Relaxed structures from a DFT study of (3-aminopropyl)triethoxysilane adsorbed on 4H-SiC(0001), with one OH on each top Si atom

They can include metastable forms and reference structures, such as a clean host or a free molecule. Learned potentials proposed many of the starting structures, and made any amorphous part.

A slab (C97H67NO25Si89), relaxed in r2SCAN+rVV10 with the first 66 atoms held:
279
Lattice="14.0911 0 0 -4.026 12.7843 0 0 0 35" pbc="T T F"
H 0 0 5
H 3.02 0.581 5
H 6.039 1.162 5
H 9.059 1.743 5
H 12.078 2.324 5
H 1.007 2.905 5
H 4.026 3.486 5
H 7.046 4.067 5
H 10.065 4.649 5
H -1.006 5.23 5
H 2.013 5.811 5
H 5.033 6.392 5
H 8.052 6.973 5
H 11.072 7.554 5
H 0 8.135 5
H 3.02 8.716 5
H 6.039 9.297 5
H 9.059 9.879 5
H -2.013 10.46 5
H 1.007 11.041 5
H 4.026 11.622 5
H 7.046 12.203 5
C 0 0 6.098
C 3.019 0.581 6.098
C 6.039 1.162 6.098
C 9.059 1.743 6.098
C 12.078 2.324 6.098
C 1.006 2.906 6.098
C 4.026 3.487 6.098
C 7.045 4.068 6.098
C 10.065 4.649 6.098
C -1.006 5.23 6.098
C 2.013 5.811 6.098
C 5.032 6.392 6.098
C 8.052 6.973 6.098
C 11.072 7.554 6.098
C 0 8.136 6.098
C 3.019 8.717 6.098
C 6.039 9.298 6.098
C 9.059 9.879 6.098
C -2.013 10.46 6.098
C 1.006 11.041 6.098
C 4.026 11.622 6.098
C 7.045 12.203 6.098
Si 9.394 0 6.729
Si 12.414 0.581 6.729
Si 1.342 1.162 6.729
Si 4.362 1.743 6.729
Si 7.381 2.324 6.729
Si 10.4 2.906 6.729
Si -0.671 3.487 6.729
Si 2.349 4.068 6.729
Si 5.368 4.649 6.729
Si 8.387 5.23 6.729
Si 11.407 5.811 6.729
Si 0.336 6.392 6.729
Si 3.355 6.973 6.729
Si 6.375 7.554 6.729
Si 9.394 8.136 6.729
Si -1.677 8.717 6.729
Si 1.342 9.298 6.729
Si 4.362 9.879 6.729
Si 7.381 10.46 6.729
Si 10.4 11.041 6.729
Si -0.671 11.622 6.729
Si 2.349 12.203 6.729
C 9.395 -0.001 8.618
C 12.412 0.581 8.618
C 1.343 1.161 8.617
C 4.362 1.743 8.616
C 7.381 2.324 8.617
C 10.399 2.906 8.616
C -0.67 3.486 8.616
C 2.348 4.068 8.616
C 5.369 4.647 8.615
C 8.386 5.232 8.618
C 11.407 5.81 8.616
C 0.335 6.393 8.616
C 3.356 6.973 8.616
C 6.374 7.556 8.617
C 9.394 8.135 8.618
C -1.678 8.717 8.617
C 1.342 9.297 8.615
C 4.362 9.88 8.618
C 7.382 10.46 8.617
C 10.399 11.041 8.618
C -0.67 11.621 8.616
C 2.35 12.203 8.618
Si -0.002 0 9.246
Si 3.021 0.579 9.245
Si 6.039 1.163 9.246
Si 9.059 1.742 9.246
Si 12.077 2.325 9.244
Si 1.007 2.904 9.244
Si 4.026 3.486 9.243
Si 7.046 4.067 9.246
Si 10.063 4.65 9.245
Si -1.006 5.229 9.244
Si 2.012 5.812 9.244
Si 5.034 6.39 9.244
Si 8.05 6.976 9.248
Si 11.072 7.553 9.245
Si -0.001 8.136 9.245
Si 3.019 8.716 9.243
Si 6.039 9.3 9.248
Si 9.058 9.877 9.248
Si -2.014 10.461 9.245
Si 1.007 11.04 9.245
Si 4.028 11.622 9.249
Si 7.045 12.201 9.249
C -0.002 0.002 11.129
C 3.023 0.577 11.128
C 6.038 1.165 11.13
C 9.061 1.74 11.128
C 12.076 2.327 11.126
C 1.01 2.902 11.127
C 4.024 3.486 11.124
C 7.048 4.066 11.13
C 10.063 4.652 11.127
C -1.004 5.227 11.127
C 2.01 5.813 11.126
C 5.036 6.387 11.124
C 8.05 6.978 11.133
C 11.075 7.551 11.127
C -0.002 8.138 11.129
C 3.019 8.715 11.123
C 6.038 9.302 11.132
C 9.06 9.875 11.133
C -2.015 10.462 11.129
C 1.009 11.038 11.127
C 4.029 11.624 11.135
C 7.048 12.198 11.136
Si 7.714 0.584 11.767
Si 10.739 1.158 11.763
Si -0.34 1.748 11.761
Si 2.688 2.318 11.761
Si 5.7 2.909 11.763
Si 8.727 3.482 11.763
Si 11.739 4.072 11.761
Si 0.675 4.644 11.761
Si 3.686 5.23 11.755
Si 6.714 5.809 11.767
Si 9.726 6.396 11.762
Si -1.338 6.968 11.762
Si 1.674 7.557 11.764
Si 4.697 8.132 11.755
Si 7.71 8.722 11.775
Si 10.74 9.292 11.762
Si -0.338 9.882 11.764
Si 2.688 10.456 11.763
Si 5.703 11.041 11.784
Si 8.727 11.617 11.767
Si -2.352 12.207 11.762
Si 0.676 12.779 11.763
C 10.741 1.15 13.65
C 3.676 5.229 13.64
C 4.693 8.121 13.628
C 2.69 10.447 13.65
C 7.704 0.588 13.66
C -0.35 1.752 13.651
C 2.691 2.307 13.653
C 5.689 2.913 13.656
C 8.728 3.473 13.655
C 11.729 4.076 13.653
C 0.677 4.633 13.652
C 6.714 5.801 13.665
C 9.718 6.398 13.651
C -1.335 6.956 13.655
C 1.663 7.558 13.658
C 7.703 8.726 13.673
C 10.744 9.28 13.653
C -0.348 9.884 13.656
C 5.696 11.041 13.691
C 8.732 11.608 13.66
C -2.36 12.21 13.655
C 0.679 12.768 13.656
Si 5.02 6.378 14.24
Si 14.074 0.008 14.262
Si 3.025 0.558 14.262
Si 6.019 1.168 14.264
Si 9.062 1.723 14.263
Si 12.057 2.332 14.258
Si 1.01 2.884 14.258
Si 4.005 3.492 14.261
Si 7.047 4.05 14.264
Si 10.045 4.654 14.261
Si -1.001 5.207 14.261
Si 1.999 5.812 14.263
Si 8.038 6.978 14.274
Si 11.077 7.53 14.26
Si -0.018 8.137 14.266
Si 3.021 8.696 14.26
Si 6.009 9.28 14.302
Si 9.066 9.86 14.265
Si -2.031 10.464 14.26
Si 1.013 11.018 14.264
Si 4.006 11.625 14.275
Si 7.052 12.19 14.278
O 13.961 0.022 15.916
O 3.002 0.436 15.914
O 5.891 1.173 15.916
O 9.038 1.606 15.915
O 11.939 2.327 15.91
O 0.994 2.747 15.91
O 3.876 3.485 15.913
O 7.027 3.915 15.913
O 9.927 4.643 15.912
O -1.023 5.08 15.913
O 1.866 5.736 15.903
O 4.911 6.256 15.882
O 7.981 6.969 15.926
O 11.055 7.412 15.913
O -0.157 8.121 15.914
O 3 8.624 15.905
O 5.797 9.106 15.906
O 9.1 9.752 15.923
O -2.167 10.456 15.911
O 0.985 10.901 15.914
O 3.864 11.627 15.924
O 7.084 12.166 15.927
H 3.857 0.661 16.313
H 0.25 0.831 16.298
H 9.892 1.837 16.314
H 6.241 1.99 16.306
H 1.858 2.971 16.294
H 12.293 3.139 16.307
H 7.868 4.182 16.317
H 4.176 4.31 16.327
H -0.171 5.316 16.314
H 10.28 5.452 16.315
H 5.483 6.883 16.348
H -2.182 7.646 16.31
H 8.428 7.743 16.301
H 0.26 8.889 16.335
H 3.863 8.892 16.267
H 9.986 9.964 16.267
H 1.842 11.115 16.315
H -1.8 11.256 16.32
H 4.226 12.433 16.322
H 7.919 12.531 16.264
H 2.453 6.295 16.438
H 6.3 9.511 16.716
H 7.755 10.506 17.537
H 5.668 4.53 17.962
N 6.992 10.044 18.022
H 0.631 6.673 18.138
H 6.244 6.91 18.131
H 4.986 8.133 18.089
H 1.857 4.48 18.157
H 6.417 10.768 18.439
H 7.421 2.856 18.529
O 3.171 6.008 18.509
H 8.169 8.413 18.529
H 4.974 3.16 18.831
C 5.553 7.486 18.763
C 5.653 4.014 18.929
C 2.03 5.24 18.924
C 7.502 9.115 19.038
C 0.823 6.139 19.071
C 7.049 3.555 19.281
H 7.732 4.406 19.326
H -0.062 5.549 19.322
Si 4.396 6.28 19.569
C 6.386 8.337 19.727
H 8.102 9.634 19.796
H 2.244 4.72 19.866
H 0.99 6.874 19.859
O 5.148 4.875 19.957
H 7.055 3.057 20.252
H 5.732 9.029 20.268
H 6.848 7.704 20.491
O 3.817 6.867 20.974
H 3.665 5.15 22.127
C 3.829 6.225 22.247
H 5.963 6.029 22.429
H 2.987 6.636 22.81
C 5.131 6.476 22.976
H 5.311 7.548 23.078
H 5.1 6.034 23.974

The free adsorbate (C9H23NO3Si), relaxed in r2SCAN+rVV10:
37
C9H23NO3Si
N 3.626 -2.279 -1.76
C 3.418 -2.032 -0.333
C 2.355 -0.961 -0.123
C 0.974 -1.357 -0.652
Si -0.284 -0.02 -0.471
O -0.462 0.495 1.082
C -0.997 -0.341 2.104
C -2.01 0.431 2.918
O 0.159 1.309 -1.301
C 0.201 2.652 -0.826
C 1.552 2.972 -0.223
O -1.699 -0.636 -1.013
C -2.885 0.153 -1.091
C -4.07 -0.669 -0.64
H 4.032 -1.458 -2.196
H 4.283 -3.036 -1.9
H 3.08 -2.969 0.119
H 4.335 -1.732 0.197
H 2.3 -0.728 0.945
H 2.687 -0.038 -0.615
H 0.617 -2.253 -0.13
H 1.053 -1.64 -1.705
H -1.465 -1.231 1.664
H -0.173 -0.681 2.741
H -2.846 0.745 2.29
H -1.551 1.322 3.348
H -2.4 -0.186 3.73
H -0.59 2.815 -0.087
H 0 3.296 -1.686
H 2.345 2.804 -0.953
H 1.737 2.34 0.647
H 1.59 4.016 0.094
H -2.789 1.053 -0.469
H -3.014 0.483 -2.127
H -4.16 -1.569 -1.25
H -4.993 -0.093 -0.73
H -3.954 -0.974 0.402
